Relaxed surfaces of CuPt (R-3m)

Miller indices refer to the conventional cell with roughly a = 2.7 Å, c = 12.8 Å. A slab's termination, or an adsorbate's site, needn't be the most stable one. Unless it was free, the lattice is the bulk crystal's, which may come from another functional.

A (01-12) slab (4 Cu and 4 Pt atoms), relaxed in RPBE:
8
Lattice="2.7584 0 0 0 4.6341 0 0 0 20.95" pbc="T T F"
Pt 0 1.506 7.135
Cu 1.379 3.795 7.116
Pt 1.379 0.668 9.363
Cu 0 2.992 9.352
Cu 1.379 2.171 11.598
Pt 0 4.495 11.587
Cu 0 1.369 13.834
Pt 1.379 3.658 13.815

A (01-12) slab with S added as an adsorbate (8 Cu, 8 Pt and 1 S atoms), relaxed in RPBE with the first 8 atoms held:
17
Lattice="2.7584 4.6341 0 -2.7584 4.6341 0 0 0 20.95" pbc="T T F"
Pt 0 1.506 5.885
Cu -1.379 3.795 5.866
Cu 1.379 3.795 5.866
Pt 0 6.14 5.885
Cu 0 2.992 8.102
Pt -1.379 5.302 8.113
Pt 1.379 5.302 8.113
Cu 0 7.626 8.102
Pt 0 4.482 10.323
Cu -1.378 6.811 10.337
Cu 1.378 6.811 10.337
Pt 0 9.133 10.383
Cu 0 5.983 12.506
Pt -1.408 3.631 12.606
Pt 1.408 3.631 12.606
Cu 0 1.235 12.666
S 0 2.839 14.237

A (01-12) slab with S added as an adsorbate (8 Cu, 8 Pt and 1 S atoms), relaxed in RPBE with the first 8 atoms held:
17
Lattice="2.7584 4.6341 0 -2.7584 4.6341 0 0 0 20.95" pbc="T T F"
Pt 0 1.506 5.885
Cu -1.379 3.795 5.866
Cu 1.379 3.795 5.866
Pt 0 6.14 5.885
Cu 0 2.992 8.102
Pt -1.379 5.302 8.113
Pt 1.379 5.302 8.113
Cu 0 7.626 8.102
Pt 0 4.489 10.316
Pt 0 9.083 10.328
Cu -1.369 6.799 10.373
Cu 1.369 6.799 10.373
Cu 0 1.455 12.489
Pt -1.421 3.756 12.621
Pt 1.421 3.756 12.621
Cu 0 6.131 12.746
S 0 4.394 14.283
